Relaxed structures from a DFT study of Th at the coincidence interface of Ir(111) with β-Si3N4(0001)

They can include metastable forms and reference structures, such as a clean host or a free molecule. Learned potentials proposed many of the starting structures, and made any amorphous part.

A slab (Ir124N96Si72Th), relaxed in r2SCAN with the first 67 atoms held:
293
Lattice="13.5935 0 0 -6.7967 11.7723 0 0 0 34.08" pbc="T T F"
N 4.512 0.007 15.265
N 11.263 1.143 15.309
N 2.021 1.412 15.267
N 6.974 1.462 15.267
Si 5.238 1.579 15.294
N 4.63 4.959 15.343
N 0.153 5.286 15.309
N 8.916 5.365 15.309
N -2.256 8.92 15.267
N 1.944 9.202 15.343
N 6.962 9.406 15.343
Si -1.286 10.365 15.294
Si -4.009 11.622 15.294
Si -1.24 2.526 15.41
Si 9.57 3.73 15.41
Si -1.59 5.539 15.41
Si 5.612 6.444 15.424
Si 2.74 7.608 15.424
Si 5.184 9.514 15.424
N 11.308 3.931 15.517
N 4.512 7.856 15.495
Si 10.638 0.276 16.682
Si 7.883 1.437 16.733
Si 1.588 2.211 16.733
N 4.718 2.366 16.71
N 2.419 3.825 16.675
Si 4.221 4.007 16.731
Si 1.216 5.178 16.682
Si 8.479 6.34 16.682
N 6.784 6.451 16.665
N 2.16 6.59 16.665
N -4.545 8.058 16.675
Si -2.731 8.146 16.733
Si 7.99 9.528 16.731
Si 1.325 10.032 16.731
N -0.345 10.422 16.71
N 4.593 10.525 16.665
N -4.431 10.778 16.71
N 2.068 11.683 16.675
N -0.155 2.509 16.801
N 9.012 2.798 16.801
N -2.118 6.487 16.801
Ir 4.514 1.592 18.641
Ir 10.074 1.666 18.585
Ir 0.295 3.995 18.585
Ir 9.963 6.134 18.585
Ir -3.658 10.989 18.641
Ir -0.913 10.986 18.641
Ir -0.835 1.588 18.661
Ir 8.554 3.848 18.661
Ir 7.115 6.255 18.73
Ir -0.98 6.359 18.661
Ir 1.825 6.401 18.73
Ir 4.596 10.91 18.73
Ir 11.308 3.931 18.84
Ir 3.032 3.961 18.783
Ir 5.827 3.951 18.783
Ir 8.624 8.521 18.783
Ir 0.473 8.669 18.783
Ir 7.236 10.947 18.783
Ir 1.879 11.084 18.783
Ir 1.815 1.53 18.889
Ir 7.179 1.582 18.889
Ir 4.49 6.31 18.857
Ir 3.184 8.647 18.857
Ir 5.862 8.61 18.857
Ir -2.255 8.682 18.889
N 4.512 0.007 6.501
N 11.309 3.932 6.519
N 4.512 7.856 6.519
N 11.292 1.085 6.722
N 2.058 1.45 6.714
N 6.989 1.412 6.714
N 4.493 5.014 6.718
N 0.189 5.34 6.722
N 8.852 5.369 6.722
N -2.307 8.933 6.714
N 2.061 9.293 6.718
N 6.983 9.259 6.718
Si 2.811 0.054 6.942
Si 5.403 1.457 6.942
Si -1.474 10.283 6.942
Si 12.12 2.436 6.958
Si 9.609 3.977 6.958
Si -1.395 5.381 6.958
Si 5.325 6.362 6.957
Si 2.812 7.899 6.957
Si 5.399 9.306 6.957
N 9.045 0.006 8.085
Si 10.8 0.193 8.063
Si 8.007 1.433 8.056
Si 1.53 2.321 8.056
N 4.709 2.465 8.14
N 2.246 3.934 8.085
Si 4.002 4.121 8.059
Si 1.207 5.36 8.063
Si 8.326 6.241 8.063
N 9.041 7.854 8.085
Si -2.798 8.041 8.056
Si 8.002 9.281 8.059
Si 1.533 10.165 8.059
N -0.254 10.38 8.14
N -4.512 10.722 8.14
N -0.256 2.537 8.157
N 9.087 2.872 8.157
N -2.092 6.385 8.157
N 6.541 6.459 8.158
N 2.289 6.797 8.158
N 4.707 10.31 8.158
N 4.512 0.007 9.529
N 11.336 1.014 9.582
N 1.973 1.447 9.572
N 7.029 1.486 9.572
Si 5.262 1.638 9.603
Si -1.248 2.469 9.625
Si 9.524 3.765 9.625
N 11.309 3.931 9.559
N 4.536 4.942 9.579
N 0.229 5.413 9.582
N 8.769 5.367 9.582
Si -1.536 5.561 9.625
Si 5.549 6.394 9.625
Si 2.728 7.689 9.625
N 4.512 7.856 9.558
N -2.262 8.861 9.572
N 1.978 9.292 9.579
N 7.023 9.332 9.579
Si 5.26 9.484 9.625
Si -1.247 10.314 9.603
Si -4.072 11.614 9.603
N 9.047 0.005 11.026
Si 10.809 0.187 11.016
Si 8.009 1.441 11.006
Si 1.522 2.319 11.006
N -0.25 2.49 11.049
N 4.749 2.5 11.021
N 9.044 2.89 11.049
N 2.247 3.935 11.026
Si 4.01 4.12 11.016
Si 1.208 5.371 11.016
Si 8.316 6.237 11.016
N -2.054 6.414 11.049
N 6.547 6.412 11.047
N 2.245 6.816 11.047
N 9.04 7.854 11.026
Si -2.792 8.035 11.006
Si 7.998 9.288 11.016
Si 1.528 10.158 11.016
N -0.244 10.329 11.021
N 4.745 10.339 11.047
N -4.562 10.738 11.02
N 4.512 0.007 12.428
N 2 1.443 12.445
N 7.012 1.465 12.445
N -2.272 8.886 12.445
N 11.326 1.043 12.459
Si 5.239 1.629 12.451
Si -1.246 2.493 12.494
Si 9.543 3.751 12.494
N 11.309 3.931 12.508
N 4.53 4.974 12.465
N 0.208 5.39 12.459
N 8.799 5.361 12.459
Si -1.558 5.55 12.494
Si 5.557 6.423 12.496
Si 2.749 7.667 12.496
N 4.512 7.856 12.501
N 2.007 9.281 12.465
N 6.999 9.312 12.465
Si 5.23 9.477 12.496
Si -1.243 10.34 12.451
Si -4.052 11.598 12.451
Si 10.815 0.194 13.895
Si 8.011 1.446 13.879
Si 1.517 2.318 13.879
N -0.255 2.485 13.935
N 4.743 2.499 13.879
N 9.041 2.897 13.935
N 2.251 3.941 13.936
Si 4.031 4.121 13.905
Si 1.199 5.372 13.895
Si 8.319 6.228 13.895
N -2.047 6.413 13.935
N 6.559 6.426 13.922
N 2.25 6.797 13.922
N 9.033 7.855 13.936
Si -2.789 8.03 13.879
Si 7.987 9.307 13.905
Si 1.518 10.139 13.905
N -0.243 10.334 13.879
N 4.727 10.344 13.922
N -4.558 10.734 13.879
N 2.252 11.771 13.936
Ir 11.316 0.818 20.843
Ir 0.402 5.488 20.843
Ir 8.612 5.475 20.841
Ir 3.198 0.764 20.948
Ir 5.829 0.758 20.949
Ir 0.425 0.786 20.994
Ir 8.6 0.819 21.019
Ir -0.932 3.143 21.008
Ir 1.764 3.139 21.016
Ir 4.487 3.135 20.955
Ir 9.945 3.148 20.999
Ir 7.236 3.154 20.995
Ir -2.278 5.501 21.003
Ir 3.109 5.492 20.968
Ir 5.866 5.465 20.983
Ir -3.62 7.821 21.02
Ir -0.921 7.84 21.007
Ir 4.511 7.847 21.015
Ir 7.25 7.813 20.967
Ir 1.767 7.868 20.983
Ir -4.981 10.18 20.959
Ir 0.439 10.228 20.954
Ir 3.167 10.237 20.975
Ir 5.899 10.215 20.984
Ir -2.283 10.254 20.953
Ir 1.788 0.003 23.188
Ir 7.228 0.003 23.179
Ir 9.958 0.003 23.181
Ir 0.423 2.347 23.195
Ir 11.3 2.349 23.18
Ir 3.149 2.352 23.177
Ir 5.869 2.361 23.196
Ir 8.592 2.371 23.201
Ir -0.916 4.708 23.176
Ir 1.791 4.725 23.189
Ir 4.5 4.707 23.185
Ir 7.222 4.724 23.194
Ir 9.951 4.724 23.184
Ir -2.268 7.063 23.22
Ir 0.444 7.071 23.212
Ir 3.137 7.077 23.192
Ir 5.869 7.054 23.189
Ir 8.587 7.063 23.188
Ir -3.644 9.422 23.167
Ir -0.92 9.413 23.215
Ir 1.801 9.439 23.172
Ir 4.528 9.425 23.187
Ir 7.239 9.413 23.179
Ir -2.281 11.769 23.218
Ir 5.867 11.763 23.188
Ir 1.787 1.566 25.401
Ir 4.505 1.566 25.386
Ir 7.229 1.573 25.405
Ir 9.956 1.577 25.382
Ir 12.666 1.571 25.398
Ir 0.419 3.92 25.375
Ir 3.139 3.926 25.388
Ir 5.871 3.928 25.399
Ir 8.592 3.933 25.396
Ir 11.318 3.919 25.385
Ir -3.62 6.288 25.403
Ir 1.768 6.292 25.415
Ir 4.508 6.284 25.393
Ir 7.236 6.28 25.397
Ir 3.154 8.648 25.383
Ir 5.873 8.638 25.388
Ir 8.595 8.637 25.379
Ir -3.65 10.978 25.374
Ir -0.924 10.973 25.404
Ir 1.809 10.994 25.378
Ir 4.513 10.996 25.399
Ir 7.23 10.988 25.396
Ir -0.922 6.296 25.47
Ir -2.265 8.625 25.476
Ir 0.422 8.628 25.46
Ir 0.431 0.78 27.573
Ir 3.132 0.812 27.578
Ir 5.869 0.794 27.575
Ir 8.612 0.819 27.575
Ir 11.309 0.781 27.566
Ir -0.93 3.149 27.565
Ir 1.805 3.104 27.575
Ir 7.218 3.147 27.571
Ir 9.938 3.112 27.579
Ir 4.521 3.15 27.551
Ir -2.352 5.441 27.581
Ir 0.499 5.444 27.581
Ir 3.157 5.493 27.568
Ir 5.869 5.482 27.569
Ir 8.581 5.494 27.576
Ir -3.718 7.817 27.58
Ir 1.865 7.824 27.582
Ir 7.191 7.848 27.571
Ir 4.55 7.853 27.579
Ir -5.002 10.2 27.551
Ir 3.152 10.203 27.559
Ir 5.875 10.211 27.566
Ir -2.293 10.284 27.585
Ir 0.448 10.282 27.567
Th -0.928 7.851 28.466

A slab (Ir125N96Si72Th), relaxed in r2SCAN with the first 67 atoms held:
294
Lattice="13.5935 0 0 -6.7967 11.7723 0 0 0 34.08" pbc="T T F"
N 4.512 0.007 15.265
N 11.263 1.143 15.309
N 2.021 1.412 15.267
N 6.974 1.462 15.267
Si 5.238 1.579 15.294
N 4.63 4.959 15.343
N 0.153 5.286 15.309
N 8.916 5.365 15.309
N -2.256 8.92 15.267
N 1.944 9.202 15.343
N 6.962 9.406 15.343
Si -1.286 10.365 15.294
Si -4.009 11.622 15.294
Si -1.24 2.526 15.41
Si 9.57 3.73 15.41
Si -1.59 5.539 15.41
Si 5.612 6.444 15.424
Si 2.74 7.608 15.424
Si 5.184 9.514 15.424
N 11.308 3.931 15.517
N 4.512 7.856 15.495
Si 10.638 0.276 16.682
Si 7.883 1.437 16.733
Si 1.588 2.211 16.733
N 4.718 2.366 16.71
N 2.419 3.825 16.675
Si 4.221 4.007 16.731
Si 1.216 5.178 16.682
Si 8.479 6.34 16.682
N 6.784 6.451 16.665
N 2.16 6.59 16.665
N -4.545 8.058 16.675
Si -2.731 8.146 16.733
Si 7.99 9.528 16.731
Si 1.325 10.032 16.731
N -0.345 10.422 16.71
N 4.593 10.525 16.665
N -4.431 10.778 16.71
N 2.068 11.683 16.675
N -0.155 2.509 16.801
N 9.012 2.798 16.801
N -2.118 6.487 16.801
Ir 4.514 1.592 18.641
Ir 10.074 1.666 18.585
Ir 0.295 3.995 18.585
Ir 9.963 6.134 18.585
Ir -3.658 10.989 18.641
Ir -0.913 10.986 18.641
Ir -0.835 1.588 18.661
Ir 8.554 3.848 18.661
Ir 7.115 6.255 18.73
Ir -0.98 6.359 18.661
Ir 1.825 6.401 18.73
Ir 4.596 10.91 18.73
Ir 11.308 3.931 18.84
Ir 3.032 3.961 18.783
Ir 5.827 3.951 18.783
Ir 8.624 8.521 18.783
Ir 0.473 8.669 18.783
Ir 7.236 10.947 18.783
Ir 1.879 11.084 18.783
Ir 1.815 1.53 18.889
Ir 7.179 1.582 18.889
Ir 4.49 6.31 18.857
Ir 3.184 8.647 18.857
Ir 5.862 8.61 18.857
Ir -2.255 8.682 18.889
Si 5.17 1.606 6.485
Si 9.574 3.724 6.491
Th 6.833 3.805 6.505
N -2.218 3.965 6.515
N 4.436 7.937 6.514
N -2.323 11.703 6.496
N 11.295 1.126 6.749
N 2.078 1.441 6.734
N 0.203 5.45 6.711
N -2.246 8.873 6.706
N 6.949 9.197 6.736
N 1.964 9.323 6.684
N 6.9 1.538 6.811
N 4.645 5.042 6.776
N 8.69 5.236 6.787
Si 2.811 0.026 6.937
Si 2.727 7.949 6.949
Si 12.136 2.479 6.96
Si -1.381 5.392 6.974
Si 5.371 9.368 6.953
Si -1.497 10.27 6.959
Si 5.237 6.533 7.091
Si 10.79 0.226 8.072
Si 7.994 1.377 8.1
Si 1.533 2.324 8.056
N 4.781 2.564 8.114
N 8.95 2.899 8.12
N 2.232 3.964 8.056
Si 3.963 4.125 8.1
Si 1.185 5.389 8.061
Si 8.399 6.262 8.095
N 2.315 6.806 8.147
N -4.532 7.868 8.065
Si -2.764 8.042 8.061
Si 8 9.278 8.065
Si 1.495 10.167 8.064
N -0.269 10.409 8.149
N -4.545 10.716 8.141
N 2.245 11.758 8.076
N -0.241 2.549 8.163
N -2.123 6.371 8.167
N 6.555 6.422 8.174
N 4.702 10.342 8.166
N 4.485 0.027 9.509
Si 5.256 1.655 9.537
N 11.295 3.914 9.541
N 4.53 7.854 9.533
N 11.322 1.024 9.588
N 7.011 1.445 9.586
N 1.976 1.463 9.57
Si -1.252 2.475 9.625
Si 9.5 3.751 9.55
N 4.516 4.971 9.592
N 0.216 5.422 9.579
N 8.786 5.382 9.585
Si -1.564 5.543 9.626
Si 2.733 7.694 9.628
N -2.259 8.874 9.575
N 1.974 9.288 9.572
N 7.024 9.32 9.578
Si 5.269 9.498 9.625
Si -1.262 10.348 9.607
Si -4.083 11.623 9.599
Si 5.556 6.391 9.67
N 9.043 0.005 11.02
Si 10.801 0.191 11.02
Si 8.002 1.448 11.009
Si 1.518 2.322 11.008
N -0.253 2.491 11.047
N 4.756 2.504 10.999
N 9.03 2.901 11.022
N 2.243 3.94 11.016
Si 4.008 4.111 11.027
Si 1.201 5.373 11.014
Si 8.333 6.24 11.027
N -2.063 6.41 11.047
N 2.247 6.817 11.04
N 9.043 7.86 11.018
Si -2.785 8.04 11.007
Si 8.001 9.293 11.021
Si 1.521 10.162 11.017
N -0.249 10.336 11.018
N 4.746 10.34 11.044
N -4.573 10.747 11.016
N 6.558 6.405 11.065
N 4.51 0.009 12.42
N 1.999 1.447 12.443
N 7.011 1.467 12.447
Si 5.239 1.633 12.436
N -2.271 8.887 12.445
N 11.324 1.043 12.459
Si -1.248 2.494 12.495
Si 9.541 3.747 12.476
N 11.308 3.93 12.499
N 4.528 4.973 12.468
N 0.207 5.394 12.456
N 8.805 5.363 12.461
Si -1.562 5.55 12.495
Si 5.556 6.42 12.51
Si 2.746 7.668 12.496
N 4.512 7.854 12.488
N 2.005 9.282 12.46
N 6.999 9.31 12.464
Si 5.231 9.477 12.497
Si -1.245 10.344 12.453
Si -4.053 11.602 12.45
N 9.048 -0.001 13.932
Si 10.813 0.195 13.898
Si 8.01 1.45 13.88
Si 1.516 2.319 13.881
N -0.256 2.485 13.933
N 4.743 2.497 13.872
N 9.042 2.899 13.927
N 2.25 3.941 13.931
Si 4.031 4.116 13.911
Si 1.197 5.372 13.896
Si 8.323 6.227 13.899
N -2.047 6.413 13.934
N 6.561 6.426 13.924
N 2.25 6.798 13.918
N 9.033 7.856 13.931
Si -2.788 8.031 13.881
Si 7.987 9.308 13.908
Si 1.517 10.14 13.907
N -0.243 10.334 13.876
N 4.726 10.343 13.919
N -4.559 10.736 13.874
Ir 11.316 0.821 20.842
Ir 0.401 5.489 20.844
Ir 8.611 5.477 20.843
Ir 0.421 0.788 20.995
Ir 3.197 0.766 20.951
Ir 5.827 0.763 20.951
Ir 8.601 0.819 21.021
Ir -0.932 3.139 21.004
Ir 1.76 3.14 21.018
Ir 4.484 3.138 20.955
Ir 9.946 3.148 21.004
Ir 7.236 3.156 20.994
Ir -2.281 5.498 21.003
Ir 3.111 5.495 20.971
Ir 5.865 5.468 20.985
Ir -3.625 7.826 21.02
Ir -0.92 7.841 20.997
Ir 7.25 7.819 20.971
Ir 1.771 7.872 20.983
Ir 4.511 7.853 21.019
Ir -4.986 10.187 20.953
Ir 0.442 10.233 20.955
Ir 3.169 10.243 20.972
Ir 5.897 10.218 20.985
Ir -2.287 10.258 20.952
Ir 1.788 0.002 23.195
Ir 4.51 0.006 23.216
Ir 7.228 0.012 23.178
Ir 9.953 0.002 23.188
Ir 0.42 2.354 23.202
Ir 3.146 2.356 23.179
Ir 5.867 2.366 23.196
Ir 8.588 2.374 23.204
Ir 11.301 2.355 23.187
Ir -0.921 4.712 23.184
Ir 1.791 4.724 23.188
Ir 4.497 4.71 23.186
Ir 7.219 4.726 23.195
Ir 9.945 4.723 23.184
Ir -2.275 7.062 23.203
Ir 0.446 7.072 23.196
Ir 3.14 7.078 23.193
Ir 5.867 7.056 23.192
Ir 8.58 7.065 23.189
Ir -3.641 9.421 23.177
Ir -0.923 9.423 23.195
Ir 1.793 9.438 23.185
Ir 4.523 9.428 23.193
Ir 7.24 9.417 23.185
Ir 5.865 11.765 23.194
Ir 1.788 1.574 25.411
Ir 4.503 1.575 25.389
Ir 7.224 1.582 25.412
Ir 9.949 1.584 25.392
Ir 12.662 1.575 25.402
Ir 0.424 3.932 25.39
Ir 3.14 3.931 25.393
Ir 5.868 3.934 25.399
Ir 8.586 3.936 25.402
Ir 11.306 3.932 25.403
Ir -0.924 6.284 25.402
Ir 1.785 6.285 25.404
Ir 4.507 6.286 25.402
Ir 7.232 6.282 25.403
Ir 9.95 6.281 25.393
Ir -2.282 8.641 25.412
Ir 0.432 8.64 25.4
Ir 3.151 8.643 25.4
Ir 5.871 8.639 25.401
Ir 8.594 8.633 25.394
Ir -3.642 10.991 25.39
Ir -0.927 11.002 25.389
Ir 1.794 11.005 25.395
Ir 4.511 11.001 25.403
Ir 7.226 10.994 25.399
Ir 0.433 0.789 27.581
Ir 3.153 0.79 27.574
Ir 5.866 0.79 27.575
Ir 8.587 0.799 27.573
Ir 11.301 0.791 27.574
Ir -0.932 3.15 27.575
Ir 1.784 3.143 27.572
Ir 4.51 3.149 27.559
Ir 7.224 3.147 27.578
Ir 9.95 3.15 27.576
Ir -2.287 5.495 27.576
Ir 0.435 5.499 27.575
Ir 3.146 5.502 27.568
Ir 5.868 5.498 27.575
Ir 8.588 5.505 27.575
Ir -3.641 7.854 27.572
Ir -0.929 7.859 27.578
Ir 1.786 7.856 27.574
Ir 4.509 7.856 27.575
Ir 7.228 7.852 27.568
Ir -5.01 10.21 27.559
Ir -2.288 10.213 27.576
Ir 0.434 10.209 27.558
Ir 3.151 10.212 27.568
Ir 5.872 10.214 27.574

A slab (Ir125N96Si72Th), relaxed in r2SCAN with the first 67 atoms held:
294
Lattice="13.5935 0 0 -6.7967 11.7723 0 0 0 34.08" pbc="T T F"
N 4.512 0.007 15.265
N 11.263 1.143 15.309
N 2.021 1.412 15.267
N 6.974 1.462 15.267
Si 5.238 1.579 15.294
N 4.63 4.959 15.343
N 0.153 5.286 15.309
N 8.916 5.365 15.309
N -2.256 8.92 15.267
N 1.944 9.202 15.343
N 6.962 9.406 15.343
Si -1.286 10.365 15.294
Si -4.009 11.622 15.294
Si -1.24 2.526 15.41
Si 9.57 3.73 15.41
Si -1.59 5.539 15.41
Si 5.612 6.444 15.424
Si 2.74 7.608 15.424
Si 5.184 9.514 15.424
N 11.308 3.931 15.517
N 4.512 7.856 15.495
Si 10.638 0.276 16.682
Si 7.883 1.437 16.733
Si 1.588 2.211 16.733
N 4.718 2.366 16.71
N 2.419 3.825 16.675
Si 4.221 4.007 16.731
Si 1.216 5.178 16.682
Si 8.479 6.34 16.682
N 6.784 6.451 16.665
N 2.16 6.59 16.665
N -4.545 8.058 16.675
Si -2.731 8.146 16.733
Si 7.99 9.528 16.731
Si 1.325 10.032 16.731
N -0.345 10.422 16.71
N 4.593 10.525 16.665
N -4.431 10.778 16.71
N 2.068 11.683 16.675
N -0.155 2.509 16.801
N 9.012 2.798 16.801
N -2.118 6.487 16.801
Ir 4.514 1.592 18.641
Ir 10.074 1.666 18.585
Ir 0.295 3.995 18.585
Ir 9.963 6.134 18.585
Ir -3.658 10.989 18.641
Ir -0.913 10.986 18.641
Ir -0.835 1.588 18.661
Ir 8.554 3.848 18.661
Ir 7.115 6.255 18.73
Ir -0.98 6.359 18.661
Ir 1.825 6.401 18.73
Ir 4.596 10.91 18.73
Ir 11.308 3.931 18.84
Ir 3.032 3.961 18.783
Ir 5.827 3.951 18.783
Ir 8.624 8.521 18.783
Ir 0.473 8.669 18.783
Ir 7.236 10.947 18.783
Ir 1.879 11.084 18.783
Ir 1.815 1.53 18.889
Ir 7.179 1.582 18.889
Ir 4.49 6.31 18.857
Ir 3.184 8.647 18.857
Ir 5.862 8.61 18.857
Ir -2.255 8.682 18.889
N 4.455 0.068 6.505
N 11.286 3.855 6.525
N 4.591 7.873 6.525
Si -1.6 5.492 6.64
Th -0.023 7.862 6.572
Si -1.276 10.405 6.613
N 11.352 1.025 6.714
N 1.974 1.429 6.705
N 6.959 1.373 6.738
N 4.472 5.059 6.742
N 8.899 5.363 6.745
Si 2.825 7.667 6.654
N 7.006 9.341 6.709
N 0.106 5.493 6.821
N -2.134 8.93 6.813
N 1.974 9.143 6.816
Si 5.368 1.474 6.943
Si 2.789 0.072 6.96
Si 12.115 2.409 6.977
Si 9.61 3.938 6.959
Si 5.358 6.381 6.958
Si 5.426 9.317 6.976
N 9.074 0.019 8.069
Si 10.834 0.19 8.07
Si 7.999 1.425 8.062
Si 1.51 2.292 8.063
N 4.712 2.49 8.147
N 2.243 3.901 8.07
Si 3.998 4.13 8.066
Si 1.204 5.292 8.107
Si 8.336 6.239 8.07
N -2.03 6.473 8.139
N 2.184 6.805 8.143
N 9.015 7.873 8.07
Si -2.855 8.077 8.099
Si 7.988 9.312 8.066
Si 1.592 10.195 8.103
N -0.208 10.276 8.121
N -0.26 2.562 8.169
N 9.065 2.861 8.164
N 6.561 6.444 8.165
N 4.687 10.294 8.169
N -4.488 10.713 8.15
N 4.535 0.015 9.515
N 11.292 3.946 9.546
N 4.508 7.833 9.545
N 11.344 1.022 9.586
N 1.977 1.435 9.576
N 7.032 1.473 9.575
Si 5.268 1.642 9.604
Si -1.255 2.493 9.631
Si 9.518 3.767 9.626
N 4.522 4.947 9.582
N 0.22 5.379 9.593
N 8.779 5.376 9.585
Si -1.539 5.572 9.579
Si 5.549 6.387 9.626
Si 2.721 7.681 9.583
N -2.288 8.886 9.582
N 2.013 9.301 9.59
N 7.012 9.335 9.583
Si 5.242 9.466 9.631
Si -1.236 10.31 9.556
Si -4.046 11.607 9.609
N 9.048 0.005 11.022
Si 10.812 0.187 11.018
Si 8.011 1.44 11.01
Si 1.521 2.315 11.007
N 4.754 2.503 11.02
N 9.039 2.893 11.049
N 2.246 3.933 11.022
Si 4.008 4.119 11.02
Si 1.208 5.372 11.023
Si 8.316 6.239 11.02
N -2.044 6.418 11.032
N 6.546 6.405 11.047
N 2.236 6.822 11.032
N 9.038 7.855 11.022
Si -2.79 8.034 11.012
Si 7.996 9.291 11.018
Si 1.526 10.157 11.023
N -0.246 10.317 11.003
N 4.74 10.335 11.049
N -4.555 10.735 11.022
N -0.252 2.498 11.05
N 4.513 0.007 12.423
N 1.999 1.442 12.445
N 7.013 1.463 12.446
N -2.272 8.885 12.447
Si -1.241 10.337 12.439
N 11.327 1.043 12.459
Si 5.239 1.628 12.452
Si -1.246 2.494 12.496
Si 9.544 3.753 12.495
N 11.308 3.932 12.502
N 4.527 4.974 12.466
N 0.209 5.391 12.461
N 8.801 5.363 12.46
Si -1.558 5.554 12.483
Si 5.555 6.423 12.496
Si 2.746 7.666 12.485
N 4.511 7.854 12.496
N 2.006 9.281 12.467
N 6.998 9.312 12.465
Si 5.229 9.475 12.497
Si -4.05 11.597 12.453
Si 10.815 0.194 13.896
Si 8.012 1.445 13.88
Si 1.516 2.319 13.88
N -0.255 2.485 13.936
N 4.743 2.498 13.878
N 9.041 2.897 13.934
N 2.251 3.941 13.935
Si 4.031 4.12 13.907
Si 1.199 5.374 13.897
Si 8.319 6.229 13.896
N -2.046 6.411 13.931
N 6.559 6.426 13.921
N 2.251 6.798 13.918
N 9.033 7.855 13.935
Si -2.787 8.029 13.88
Si 7.987 9.307 13.906
Si 1.516 10.138 13.907
N -0.244 10.334 13.873
N 4.727 10.343 13.922
N -4.558 10.734 13.879
N 2.252 11.771 13.935
Ir 11.317 0.819 20.843
Ir 0.403 5.488 20.844
Ir 8.612 5.475 20.844
Ir 0.422 0.787 20.996
Ir 3.198 0.764 20.951
Ir 5.828 0.762 20.952
Ir 8.602 0.817 21.022
Ir -0.931 3.138 21.004
Ir 1.762 3.138 21.019
Ir 4.485 3.136 20.956
Ir 9.948 3.147 21.004
Ir 7.238 3.155 20.995
Ir -2.279 5.496 21.004
Ir 3.112 5.493 20.971
Ir 5.866 5.467 20.984
Ir -3.624 7.824 21.019
Ir -0.919 7.839 20.997
Ir 7.252 7.818 20.971
Ir 1.772 7.871 20.983
Ir 4.512 7.851 21.02
Ir -4.985 10.185 20.954
Ir 0.443 10.232 20.955
Ir 3.17 10.242 20.972
Ir 5.899 10.217 20.985
Ir -2.286 10.257 20.953
Ir 1.79 0 23.196
Ir 4.512 0.004 23.216
Ir 7.23 0.009 23.179
Ir 9.955 -0.001 23.189
Ir 0.422 2.351 23.202
Ir 3.148 2.354 23.179
Ir 5.869 2.363 23.197
Ir 8.591 2.372 23.204
Ir 11.303 2.352 23.187
Ir -0.918 4.71 23.184
Ir 1.793 4.722 23.189
Ir 4.499 4.708 23.186
Ir 7.221 4.724 23.196
Ir 9.948 4.72 23.185
Ir -2.273 7.06 23.203
Ir 0.449 7.069 23.196
Ir 3.142 7.075 23.193
Ir 5.869 7.054 23.193
Ir 8.582 7.062 23.19
Ir -3.639 9.419 23.178
Ir -0.921 9.421 23.196
Ir 1.795 9.436 23.186
Ir 4.525 9.426 23.194
Ir 7.242 9.414 23.186
Ir 5.867 11.762 23.195
Ir 1.791 1.57 25.412
Ir 4.505 1.572 25.39
Ir 7.227 1.579 25.413
Ir 9.952 1.581 25.392
Ir 12.665 1.572 25.403
Ir 0.427 3.929 25.391
Ir 3.142 3.927 25.394
Ir 5.87 3.931 25.4
Ir 8.589 3.933 25.403
Ir 11.308 3.928 25.403
Ir -0.921 6.281 25.403
Ir 1.788 6.282 25.404
Ir 4.51 6.283 25.403
Ir 7.235 6.279 25.404
Ir 9.952 6.278 25.393
Ir -2.28 8.638 25.412
Ir 0.435 8.637 25.4
Ir 3.153 8.64 25.401
Ir 5.874 8.636 25.402
Ir 8.597 8.63 25.395
Ir -3.639 10.988 25.39
Ir -0.924 10.999 25.39
Ir 1.797 11.002 25.395
Ir 4.513 10.998 25.404
Ir 7.229 10.991 25.4
Ir 0.436 0.785 27.582
Ir 3.155 0.787 27.575
Ir 5.869 0.787 27.576
Ir 8.59 0.795 27.574
Ir 11.304 0.787 27.575
Ir -0.93 3.146 27.576
Ir 1.787 3.139 27.573
Ir 4.513 3.146 27.56
Ir 7.227 3.144 27.579
Ir 9.953 3.147 27.577
Ir -2.285 5.492 27.577
Ir 0.438 5.495 27.576
Ir 3.149 5.499 27.569
Ir 5.87 5.494 27.576
Ir 8.59 5.502 27.576
Ir 7.231 7.848 27.569
Ir -3.638 7.85 27.573
Ir -0.927 7.855 27.579
Ir 1.789 7.852 27.575
Ir 4.512 7.853 27.576
Ir -5.007 10.206 27.56
Ir -2.285 10.21 27.577
Ir 0.437 10.205 27.559
Ir 3.154 10.209 27.569
Ir 5.875 10.21 27.575
